Relaxed structures from a DFT study of these cases:
- an O vacancy with added H near the interface of amorphous Al2O3 on β-Ga2O3(-201)
- an O vacancy near the interface of amorphous Al2O3 on β-Ga2O3(-201)

They can include metastable forms and reference structures, such as a clean host or a free molecule. Learned potentials proposed many of the starting structures, and made any amorphous part.

A periodic cell (Al48Ga60HO161, charge +2, net moment 1 μB), relaxed in r2SCAN:
270
Lattice="10.5862 0 0 0.3246 10.5813 0 0 0 25.3893" pbc="T T T"
Al 0.453 9.933 0.043
Ga 5.959 8.684 0.143
Ga 3.675 6.662 0.233
Ga 7.819 0.147 0.439
Ga 9.874 2.254 0.361
Ga 1.691 4.231 0.465
O 3.379 4.859 0.815
O 5.444 6.944 0.79
O 7.606 9.069 1.031
O 0.987 2.659 1.081
O 0.398 5.509 1.074
O 4.759 9.959 1.111
O 9.585 0.469 1.178
O 3.881 1.917 1.248
O 6.201 4.02 1.162
O 8.388 6.132 1.165
O 6.648 1.44 1.262
O 2.602 7.7 1.283
O 10.486 8.492 1.307
O 1.844 10.431 1.316
O 8.809 3.391 1.402
Ga 6.458 5.884 2.024
Ga 4.342 3.765 2.091
Ga 2.079 1.602 2.242
Ga 8.692 8.023 2.192
Ga 3.209 9.277 2.175
Ga 1.039 7.188 2.25
Ga 5.067 0.795 2.431
Ga 7.272 2.9 2.486
Ga 9.383 4.948 2.485
Ga 10.845 10.114 2.638
O 4.942 5.309 3.131
O 2.764 3.216 3.163
O 7.123 7.359 3.157
O 3.318 0.386 3.305
O 5.51 2.524 3.34
O 9.901 6.716 3.261
O 7.671 4.636 3.361
O 2.076 6.033 3.431
O 4.289 8.189 3.421
O 1.494 8.832 3.409
O 0.632 1.077 3.493
O 9.261 9.447 3.454
O 6.46 10.256 3.512
O 8.331 1.768 3.602
O 10.525 3.928 3.571
Ga 3.788 6.496 3.957
Ga 5.991 8.535 4.013
Ga 1.661 4.361 4.072
Ga 7.8 0.102 4.157
Ga 10.015 2.265 4.155
Ga 9.769 6.88 5.133
Ga 3.207 0.518 5.161
Ga 5.395 2.645 5.196
Ga 7.578 4.766 5.208
Ga 1.396 8.951 5.249
O 4.906 0.96 5.731
O 9.28 5.207 5.737
O 0.862 7.278 5.749
O 7.087 3.084 5.767
O 3.079 9.432 5.762
O 1.506 4.485 5.941
O 3.678 6.602 5.87
O 8.624 8.059 5.942
O 5.874 8.708 5.901
O 7.703 0.261 6
O 2.077 1.711 5.974
O 9.895 2.389 6.005
O 4.243 3.835 5.956
O 6.428 5.957 5.954
O 10.81 10.164 5.982
Ga 4.868 5.383 6.936
Ga 7.073 7.492 6.946
Ga 4.114 8.347 6.939
Ga 0.522 1.128 6.983
Ga 8.129 2.02 7.008
Ga 2.692 3.248 6.97
Ga 10.316 4.141 6.988
Ga 1.914 6.234 6.955
Ga 9.253 9.583 6.978
Ga 6.272 10.478 6.971
O 9.342 0.773 8.002
O 6.569 1.439 8.017
O 0.951 2.904 8.016
O 8.762 3.561 8.017
O 3.12 5.018 7.99
O 0.372 5.655 8.02
O 5.294 7.12 7.976
O 2.549 7.771 7.972
O 7.479 9.227 7.986
O 4.738 9.881 7.992
O 1.549 0.064 8.234
O 3.721 2.195 8.23
O 5.899 4.334 8.236
O 8.105 6.441 8.214
O 10.282 8.527 8.233
Ga 3.253 0.496 8.75
Ga 5.413 2.643 8.756
Ga 7.609 4.767 8.751
Ga 9.801 6.848 8.796
Ga 1.399 8.954 8.773
Ga 9.239 0.906 9.846
Ga 2.977 5.165 9.835
Ga 5.188 7.269 9.826
Ga 7.374 9.359 9.837
Ga 0.846 3.043 9.868
O 0.333 1.371 10.439
O 6.873 7.69 10.436
O 9.05 9.82 10.432
O 2.543 3.491 10.484
O 4.66 5.603 10.451
O 3.136 0.629 10.624
O 8.089 2.117 10.624
O 5.297 2.78 10.645
O 7.529 4.906 10.63
O 4.017 8.431 10.623
O 1.266 9.09 10.641
O 6.204 10.57 10.596
O 10.276 4.238 10.657
O 1.839 6.347 10.66
O 9.685 6.987 10.673
Ga 5.794 4.556 11.525
Ga 1.365 0.269 11.63
Ga 6.535 1.506 11.579
Ga 3.567 2.349 11.648
Ga 8.719 3.662 11.643
Ga 4.66 9.968 11.607
Ga 0.302 5.766 11.7
Ga 7.931 6.647 11.703
Ga 2.471 7.862 11.664
Ga 10.104 8.744 11.661
O 6.946 3.313 12.637
O 10.714 10.299 12.647
O 4.717 1.146 12.715
O 2.02 1.801 12.669
O 6.355 6.037 12.69
O 8.553 8.178 12.684
O 2.873 9.59 12.665
O 7.518 0.474 12.843
O 9.149 5.407 12.782
O 0.7 7.533 12.791
O 5.698 8.918 12.826
O 9.716 2.632 12.895
O 4.38 3.867 12.919
O 1.39 4.668 12.859
O 3.499 6.803 12.945
Ga 9.22 0.933 13.339
Ga 0.852 3.007 13.402
Ga 5.197 7.268 13.438
Ga 7.383 9.367 13.403
Ga 3.039 5.127 13.517
Al 5.928 3.421 14.048
Al 2.746 9.698 14.424
Al 4.57 1.121 14.527
Al 9.171 5.528 14.59
Al 0.549 7.656 14.598
O 6.136 1.85 14.904
O 4.397 10.088 14.945
H 8.842 3.997 15.124
O 0.201 6.001 15.137
O 1.272 0.219 15.172
O 9.079 1.009 15.18
O 0.739 2.893 15.239
O 2.149 8.217 15.17
O 7.256 9.536 15.244
O 5.514 4.604 15.266
O 2.835 5.024 15.312
O 8.004 6.663 15.311
O 5.351 7.397 15.292
O 3.495 2.298 15.38
O 9.966 8.769 15.406
Al 6.412 6.078 15.911
Al 7.285 0.812 16.031
Al 1.85 1.69 16.014
Al 3.985 3.892 16.204
Al 5.562 9.067 16.151
Al 10.474 10.363 16.169
Al 9.718 2.718 16.269
Al 8.433 8.316 16.413
Al 1.352 5.177 16.473
O 7.965 2.409 16.909
O 5.625 0.191 17.014
Al 2.349 8.312 16.963
O 0.091 1.357 17.157
O 10.5 4.176 17.216
O 8.684 10.278 17.228
O 6.739 8.118 17.343
O 3.95 9.056 17.273
O 6.931 5.269 17.377
O 1.521 6.788 17.372
O 2.638 4.183 17.496
O 1.012 9.43 17.488
O 2.593 1.027 17.557
O 5.085 3.511 17.721
O 9.303 7.231 17.706
Al 4.096 0.152 17.911
Al 6.983 3.443 18.037
Al 1.085 0.41 18.294
Al 8.209 5.963 18.36
Al 0.338 7.449 18.668
Al 7.718 0.442 18.789
Al 3.806 4.125 18.787
Al 10.21 4.131 18.95
O 8.457 4.268 18.971
O 6.681 1.898 19.131
Al 6.579 8.244 19.124
O 10.666 5.796 19.571
O 4.39 0.451 19.654
O 4.146 5.587 19.686
O 7.466 6.803 19.725
O 2.036 7.922 19.665
O 4.88 8.343 19.725
O 7.508 9.602 19.737
O 9.113 0.659 19.896
O 0.44 2.89 19.895
O 10.233 8.662 19.924
O 1.105 0.187 19.97
O 3.472 2.931 20.035
Al 3.559 7.192 20.154
Al 5.234 2.075 20.267
Al 4.415 9.733 20.807
Al 1.929 3.088 20.852
O 5.81 3.724 20.945
Al 1.22 9.126 20.918
Al 10.553 1.296 20.968
Al 8.97 9.588 20.972
Al 5.011 5.304 21.348
Al 0.305 5.833 21.325
Al 7.959 6.483 21.405
O 1.65 4.685 21.682
O 9.223 5.238 21.838
O 4.056 6.867 21.829
O 2.905 9.454 21.775
O 10.568 10.246 21.934
O 5.397 1.476 21.96
O 1.545 1.832 21.979
O 0.85 7.375 21.991
O 8.625 8.024 21.951
O 6.381 6.245 22.079
O 5.539 9.318 22.09
O 9.456 2.201 22.213
O 8.117 10.575 22.316
Al 6.132 0.078 22.771
Al 5.594 3.131 22.765
O 4.274 4.395 22.752
Al 5.461 7.646 22.848
Al 8.87 3.738 22.903
Al 2.645 4.771 23.189
Al 9.232 0.653 23.256
O 7.177 3.701 23.487
Al 3.097 9.421 23.581
Al 1.731 1.728 23.712
Al 0.965 7.381 23.745
Al 8.611 8.257 23.728
O 6.899 7.952 24.003
O 3.049 0.54 24.113
O 2.053 3.418 24.159
O 2.184 6.154 24.203
O 9.859 7.018 24.244
O 4.257 8.17 24.201
O 1.509 8.966 24.255
O 0.218 1.032 24.357
O 5.265 2.408 24.405
O 9.748 4.132 24.4
O 9.396 9.717 24.4
O 6.189 10.493 24.515
O 8.249 1.663 24.67
Al 4.484 0.97 25.167
Al 6.808 2.879 25.156
Al 9.58 5.633 25.308

A periodic cell (Al48Ga60HO161, charge +3), relaxed in r2SCAN:
270
Lattice="10.5862 0 0 0.3246 10.5813 0 0 0 25.3893" pbc="T T T"
Al 0.472 9.916 0.037
Ga 5.976 8.668 0.121
Ga 3.692 6.647 0.232
Ga 7.846 0.131 0.443
Ga 9.896 2.239 0.371
Ga 1.721 4.23 0.413
O 3.406 4.842 0.807
O 5.461 6.932 0.779
O 1.019 2.661 1.049
O 7.614 9.055 1.022
O 0.433 5.508 1.056
O 4.775 9.945 1.093
O 9.604 0.459 1.186
O 6.211 4.009 1.19
O 8.407 6.121 1.168
O 6.671 1.423 1.281
O 3.882 1.888 1.268
O 2.616 7.684 1.278
O 10.496 8.48 1.312
O 1.861 10.415 1.314
O 8.798 3.367 1.399
Ga 6.458 5.873 2.031
Ga 4.344 3.752 2.106
Ga 2.088 1.592 2.236
Ga 1.05 7.165 2.241
Ga 8.701 8.006 2.191
Ga 3.217 9.26 2.177
Ga 5.075 0.781 2.449
Ga 7.28 2.883 2.527
Ga 9.383 4.929 2.482
Ga 10.855 10.093 2.638
O 4.946 5.299 3.138
O 2.77 3.199 3.169
O 7.132 7.343 3.159
O 3.329 0.358 3.309
O 9.908 6.693 3.263
O 5.516 2.506 3.356
O 7.681 4.618 3.376
O 2.079 6.02 3.436
O 4.297 8.174 3.422
O 1.503 8.814 3.411
O 0.643 1.063 3.488
O 9.27 9.426 3.464
O 6.469 10.237 3.519
O 8.341 1.746 3.62
O 10.526 3.907 3.567
Ga 3.791 6.483 3.962
Ga 5.997 8.516 4.019
Ga 1.663 4.346 4.069
Ga 7.808 0.079 4.168
Ga 10.026 2.243 4.163
Ga 9.772 6.857 5.131
Ga 3.212 0.493 5.161
Ga 5.396 2.622 5.213
Ga 7.579 4.74 5.222
Ga 1.4 8.93 5.249
O 4.909 0.935 5.742
O 7.09 3.058 5.782
O 9.279 5.188 5.753
O 0.858 7.263 5.766
O 3.079 9.412 5.776
O 4.237 3.817 5.946
O 1.503 4.464 5.942
O 3.682 6.586 5.876
O 5.88 8.686 5.91
O 7.705 0.234 6.015
O 2.084 1.688 5.974
O 9.887 2.356 6.016
O 6.43 5.931 5.967
O 8.633 8.023 5.976
O 10.815 10.139 6.002
Ga 4.864 5.355 6.937
Ga 4.119 8.326 6.943
Ga 0.529 1.107 6.985
Ga 8.124 1.991 7.028
Ga 2.701 3.224 6.966
Ga 10.311 4.114 6.985
Ga 1.918 6.207 6.953
Ga 7.067 7.463 6.957
Ga 9.253 9.565 6.986
Ga 6.27 10.458 6.98
O 9.328 0.736 8.044
O 6.57 1.409 8.045
O 0.94 2.868 7.993
O 8.758 3.531 8.036
O 3.12 4.997 7.986
O 0.37 5.629 8.029
O 5.297 7.1 7.987
O 2.553 7.747 7.979
O 7.479 9.204 8.005
O 4.743 9.857 8.01
O 3.732 2.179 8.24
O 5.885 4.297 8.23
O 1.554 0.059 8.252
O 8.078 6.411 8.261
O 10.273 8.525 8.267
Ga 3.265 0.483 8.761
Ga 5.42 2.617 8.803
Ga 7.582 4.72 8.764
Ga 9.791 6.832 8.759
Ga 1.409 8.941 8.755
Ga 0.813 2.994 9.829
Ga 2.997 5.129 9.837
Ga 5.172 7.229 9.833
Ga 7.351 9.352 9.838
Ga 9.214 0.845 9.888
O 2.489 3.464 10.437
O 0.304 1.339 10.465
O 4.671 5.574 10.465
O 6.859 7.687 10.466
O 9.017 9.755 10.533
O 3.154 0.625 10.64
O 10.226 4.175 10.622
O 1.843 6.334 10.645
O 4.035 8.423 10.64
O 1.283 9.083 10.633
O 8.069 2.03 10.723
O 5.322 2.747 10.689
O 7.457 4.813 10.654
O 9.665 6.977 10.667
O 6.215 10.544 10.653
Ga 1.387 0.261 11.625
Ga 3.554 2.39 11.648
Ga 0.294 5.701 11.579
Ga 7.868 6.53 11.562
Ga 2.482 7.861 11.649
Ga 10.168 8.701 11.646
Ga 4.665 9.958 11.635
Ga 6.5 1.473 11.693
Ga 8.679 3.603 11.656
Ga 5.69 4.486 11.713
O 4.766 1.155 12.744
O 2.016 1.789 12.656
O 4.131 3.931 12.706
O 9.086 5.345 12.672
O 6.348 6.025 12.71
O 2.901 9.611 12.678
O 10.725 10.261 12.672
O 6.94 3.248 12.819
O 1.289 4.716 12.849
O 0.712 7.585 12.788
O 7.544 0.368 12.937
O 5.73 8.88 12.862
O 9.692 2.628 12.951
O 3.462 6.851 12.956
O 8.608 7.882 12.961
Ga 0.855 3.018 13.322
Ga 9.249 0.9 13.375
Ga 2.966 5.157 13.444
Ga 5.17 7.236 13.445
Ga 7.422 9.249 13.429
Al 9.085 6.318 14.119
Al 2.785 9.783 14.436
Al 4.64 1.198 14.522
Al 6.776 3.325 14.582
Al 0.613 7.796 14.6
O 10.631 6.176 15.004
O 4.439 10.144 14.961
O 6.268 1.704 15.123
O 1.312 0.316 15.168
O 9.193 1.136 15.214
O 0.882 2.998 15.177
O 2.171 8.316 15.203
O 5.636 4.534 15.251
O 2.844 5.114 15.265
O 5.247 7.345 15.323
O 7.255 9.388 15.294
O 3.564 2.336 15.373
O 7.901 6.662 15.355
O 9.923 8.842 15.432
O 8.317 3.601 15.572
Al 1.945 1.76 16.021
Al 6.322 6.077 15.988
Al 7.029 0.423 16.126
Al 9.929 2.756 16.069
Al 3.998 3.95 16.119
H 8.178 4.33 16.205
Al 5.42 8.971 16.201
Al 10.49 10.459 16.18
Al 1.302 5.221 16.397
Al 8.396 8.178 16.39
Al 2.254 8.358 17.02
O 5.532 0.031 17.072
O 10.429 4.237 17.121
O 0.11 1.492 17.157
O 8.293 0.017 17.285
O 1.409 6.823 17.312
O 3.875 9.026 17.302
O 2.514 4.152 17.396
O 6.703 8.071 17.357
O 6.892 5.319 17.481
O 0.97 9.557 17.452
O 2.594 1.056 17.576
O 4.972 3.658 17.689
O 9.276 7.239 17.694
Al 4.02 0.097 17.961
Al 1.043 0.506 18.322
Al 8.253 5.979 18.41
Al 6.625 3.783 18.633
Al 3.643 4.164 18.729
Al 0.289 7.446 18.717
Al 7.746 0.542 18.931
Al 10.21 4.096 18.88
O 8.446 4.239 18.948
O 6.614 1.946 18.963
Al 6.59 8.266 19.143
O 10.625 5.757 19.536
O 3.976 5.641 19.604
O 2.03 7.965 19.558
O 4.369 0.463 19.682
O 7.478 6.814 19.746
O 4.878 8.36 19.719
O 7.503 9.631 19.737
O 0.449 2.876 19.831
O 9.113 0.714 19.941
O 10.243 8.605 19.928
O 1.141 0.19 19.974
O 3.436 2.94 19.992
Al 3.507 7.24 20.136
Al 5.155 2.103 20.175
O 5.843 3.94 20.286
Al 1.899 3.058 20.835
Al 4.392 9.725 20.813
Al 1.181 9.124 20.864
Al 9.032 9.602 20.926
Al 10.505 1.276 20.95
Al 5.026 5.342 21.176
Al 0.295 5.807 21.303
Al 7.98 6.504 21.435
O 1.653 4.661 21.642
O 9.216 5.227 21.837
O 4.073 6.85 21.783
O 2.895 9.399 21.752
O 5.51 1.65 21.896
O 10.586 10.23 21.939
O 1.542 1.816 21.966
O 6.375 6.216 22.04
O 0.902 7.315 21.969
O 8.633 8.038 21.956
O 5.534 9.372 22.086
O 9.485 2.212 22.251
O 8.136 10.577 22.317
O 4.329 4.298 22.512
Al 6.159 0.13 22.739
Al 5.476 7.65 22.826
Al 8.883 3.728 22.924
Al 5.567 3.105 22.955
Al 2.706 4.76 23.102
Al 9.251 0.65 23.252
O 7.163 3.693 23.486
Al 3.099 9.402 23.562
Al 1.742 1.72 23.695
Al 1 7.349 23.716
Al 8.629 8.271 23.718
O 6.91 7.94 23.98
O 3.066 0.526 24.086
O 2.142 3.412 24.11
O 2.252 6.121 24.161
O 9.886 7.023 24.232
O 4.274 8.159 24.173
O 1.524 8.936 24.251
O 0.24 1.021 24.363
O 9.755 4.141 24.412
O 9.409 9.722 24.411
O 5.26 2.401 24.507
O 6.196 10.511 24.482
O 8.262 1.663 24.684
Al 4.474 0.91 25.201
Al 6.853 2.844 25.242
Al 9.606 5.65 25.307

A periodic cell (Al48Ga60HO161, charge +3), relaxed in r2SCAN:
270
Lattice="10.5862 0 0 0.3246 10.5813 0 0 0 25.3893" pbc="T T T"
Al 0.468 9.922 0.04
Ga 5.974 8.673 0.119
Ga 3.69 6.654 0.232
Ga 7.844 0.137 0.446
Ga 9.892 2.246 0.37
Ga 1.718 4.235 0.418
O 3.403 4.848 0.81
O 5.457 6.939 0.782
O 7.61 9.062 1.023
O 1.014 2.667 1.054
O 0.429 5.514 1.056
O 4.771 9.952 1.095
O 9.601 0.466 1.189
O 6.208 4.015 1.187
O 8.403 6.127 1.168
O 6.666 1.43 1.281
O 3.879 1.896 1.269
O 2.614 7.691 1.278
O 10.493 8.488 1.312
O 1.857 10.424 1.317
O 8.799 3.374 1.403
Ga 6.458 5.881 2.03
Ga 4.342 3.76 2.107
Ga 2.085 1.601 2.239
Ga 1.046 7.175 2.241
Ga 8.698 8.015 2.191
Ga 3.214 9.268 2.177
Ga 5.072 0.791 2.449
Ga 7.277 2.893 2.523
Ga 9.382 4.939 2.482
Ga 10.853 10.105 2.64
O 4.944 5.307 3.138
O 2.767 3.208 3.173
O 7.129 7.352 3.159
O 3.326 0.369 3.311
O 9.905 6.704 3.261
O 5.513 2.517 3.355
O 7.677 4.629 3.373
O 2.076 6.03 3.435
O 4.293 8.185 3.423
O 1.5 8.823 3.412
O 0.64 1.074 3.493
O 9.268 9.438 3.461
O 6.466 10.248 3.519
O 8.336 1.759 3.623
O 10.524 3.92 3.569
Ga 3.788 6.493 3.959
Ga 5.995 8.526 4.014
Ga 1.661 4.357 4.072
Ga 7.806 0.09 4.167
Ga 10.022 2.258 4.162
Ga 9.767 6.872 5.129
Ga 3.208 0.508 5.163
Ga 5.391 2.639 5.21
Ga 7.573 4.759 5.216
Ga 1.396 8.94 5.249
O 4.904 0.953 5.745
O 7.083 3.079 5.783
O 9.273 5.203 5.752
O 0.852 7.274 5.765
O 3.071 9.43 5.781
O 4.231 3.832 5.948
O 1.497 4.477 5.945
O 3.672 6.6 5.873
O 5.873 8.703 5.905
O 7.703 0.253 6.013
O 2.08 1.7 5.984
O 9.884 2.382 6.016
O 6.421 5.95 5.957
O 8.623 8.046 5.954
O 10.812 10.152 6.001
Ga 4.855 5.376 6.931
Ga 7.063 7.485 6.944
Ga 4.114 8.338 6.94
Ga 0.521 1.122 6.983
Ga 8.122 2.016 7.022
Ga 2.693 3.244 6.969
Ga 10.303 4.133 6.989
Ga 1.909 6.221 6.957
Ga 9.248 9.574 6.981
Ga 6.272 10.473 6.977
O 9.337 0.767 8.024
O 6.572 1.427 8.044
O 0.933 2.887 8.005
O 3.112 5.012 7.992
O 0.365 5.639 8.034
O 5.291 7.113 7.978
O 2.547 7.761 7.977
O 7.476 9.222 7.997
O 4.742 9.872 8.004
O 8.748 3.558 8.051
O 3.725 2.196 8.24
O 5.876 4.322 8.227
O 8.082 6.439 8.232
O 1.537 0.077 8.27
O 10.267 8.527 8.255
Ga 3.26 0.494 8.743
Ga 5.417 2.637 8.784
Ga 7.567 4.769 8.751
Ga 9.787 6.838 8.778
Ga 1.396 8.948 8.752
Ga 0.824 3.024 9.839
Ga 2.989 5.146 9.844
Ga 5.183 7.241 9.826
Ga 7.364 9.352 9.839
Ga 9.229 0.881 9.859
O 2.501 3.473 10.449
O 0.297 1.382 10.505
O 4.667 5.591 10.463
O 6.86 7.691 10.455
O 9.037 9.806 10.473
O 3.163 0.629 10.626
O 4.027 8.429 10.621
O 1.265 9.08 10.632
O 8.098 2.07 10.716
O 5.333 2.765 10.674
O 10.257 4.197 10.685
O 7.455 4.89 10.65
O 1.837 6.331 10.67
O 9.66 6.958 10.669
O 6.234 10.554 10.665
Ga 8.644 3.691 11.547
Ga 1.399 0.237 11.585
Ga 3.586 2.394 11.634
Ga 2.479 7.861 11.639
Ga 10.102 8.705 11.643
Ga 4.665 9.957 11.611
Ga 6.509 1.508 11.672
Ga 5.693 4.525 11.702
Ga 0.282 5.765 11.675
Ga 7.888 6.624 11.691
O 2.049 1.755 12.64
O 4.78 1.171 12.745
O 4.147 3.94 12.702
O 6.342 6.041 12.725
O 8.556 8.129 12.713
O 2.885 9.598 12.66
O 10.75 10.259 12.654
O 6.965 3.266 12.777
O 9.101 5.351 12.783
O 0.668 7.525 12.78
O 7.534 0.452 12.949
O 1.32 4.714 12.887
O 5.681 8.905 12.866
O 9.711 2.649 12.991
O 3.463 6.867 12.966
Ga 0.997 3.006 13.344
Ga 9.26 0.808 13.391
Ga 7.374 9.32 13.384
Ga 3.007 5.173 13.471
Ga 5.172 7.251 13.455
H 9.255 3.092 13.772
Al 2.754 9.732 14.421
Al 4.651 1.176 14.525
Al 6.847 3.324 14.553
Al 9.121 5.474 14.579
Al 0.501 7.676 14.577
O 4.418 10.116 14.946
O 6.303 1.714 15.139
O 8.594 3.761 15.083
O 10.724 6.003 15.112
O 1.31 0.286 15.168
O 9.245 1.154 15.196
O 0.905 2.974 15.178
O 2.08 8.267 15.165
O 5.685 4.473 15.261
O 2.908 5.091 15.29
O 7.947 6.558 15.346
O 5.283 7.307 15.327
O 7.25 9.382 15.266
O 3.566 2.299 15.379
O 9.902 8.805 15.424
Al 1.949 1.717 16.043
Al 6.344 6.011 15.987
Al 6.988 0.393 16.15
Al 9.951 2.768 16.088
Al 4.03 3.9 16.129
Al 5.415 8.936 16.193
Al 10.495 10.436 16.174
Al 8.4 8.092 16.318
Al 1.348 5.196 16.434
Al 2.226 8.331 16.974
O 5.498 0.003 17.063
O 0.133 1.476 17.149
O 10.436 4.198 17.145
O 8.291 0.111 17.277
O 1.434 6.795 17.348
O 6.74 8.086 17.337
O 3.853 8.982 17.271
O 2.514 4.104 17.404
O 0.953 9.531 17.448
O 2.589 1.011 17.588
O 6.784 5.356 17.558
O 4.962 3.609 17.699
O 9.282 7.195 17.668
Al 4.002 0.043 17.974
Al 1.031 0.474 18.33
Al 8.216 5.972 18.392
Al 6.606 3.789 18.641
Al 3.641 4.143 18.736
Al 0.288 7.428 18.725
Al 7.753 0.565 18.937
Al 10.191 4.091 18.901
O 8.428 4.24 18.933
O 6.606 1.947 18.977
Al 6.609 8.274 19.127
O 10.631 5.745 19.547
O 3.969 5.627 19.599
O 2.024 7.957 19.585
O 4.363 0.448 19.683
O 7.499 6.833 19.747
O 4.884 8.363 19.694
O 7.51 9.644 19.726
O 0.438 2.872 19.847
O 9.124 0.715 19.943
O 10.237 8.597 19.926
O 1.141 0.176 19.983
O 3.427 2.927 20.003
Al 3.515 7.234 20.114
Al 5.145 2.09 20.176
O 5.831 3.934 20.297
Al 1.892 3.057 20.843
Al 4.391 9.712 20.817
Al 1.179 9.108 20.874
Al 9.032 9.602 20.924
Al 10.51 1.271 20.958
Al 5.024 5.343 21.177
Al 0.297 5.806 21.311
Al 7.984 6.51 21.433
O 1.651 4.659 21.653
O 9.215 5.227 21.839
O 4.083 6.86 21.766
O 2.896 9.401 21.763
O 5.5 1.645 21.898
O 10.583 10.225 21.944
O 1.539 1.812 21.973
O 6.38 6.214 22.037
O 0.894 7.317 21.979
O 8.632 8.043 21.961
O 5.542 9.364 22.08
O 7.809 0 22.315
O 9.483 2.211 22.255
O 4.326 4.305 22.519
Al 6.156 0.128 22.737
Al 5.48 7.648 22.822
Al 5.563 3.105 22.95
Al 8.88 3.728 22.924
Al 2.703 4.758 23.11
Al 9.246 0.651 23.253
O 7.159 3.692 23.483
Al 3.096 9.402 23.567
Al 1.738 1.719 23.702
Al 0.997 7.351 23.724
Al 8.627 8.273 23.721
O 6.909 7.939 23.983
O 3.062 0.526 24.093
O 2.139 3.411 24.118
O 2.251 6.123 24.164
O 9.882 7.026 24.237
O 4.273 8.158 24.171
O 1.521 8.938 24.257
O 0.235 1.023 24.367
O 9.75 4.142 24.414
O 9.404 9.726 24.415
O 5.254 2.403 24.504
O 6.189 10.511 24.48
O 8.257 1.667 24.686
Al 4.47 0.914 25.201
Al 6.846 2.847 25.237
Al 9.601 5.651 25.308
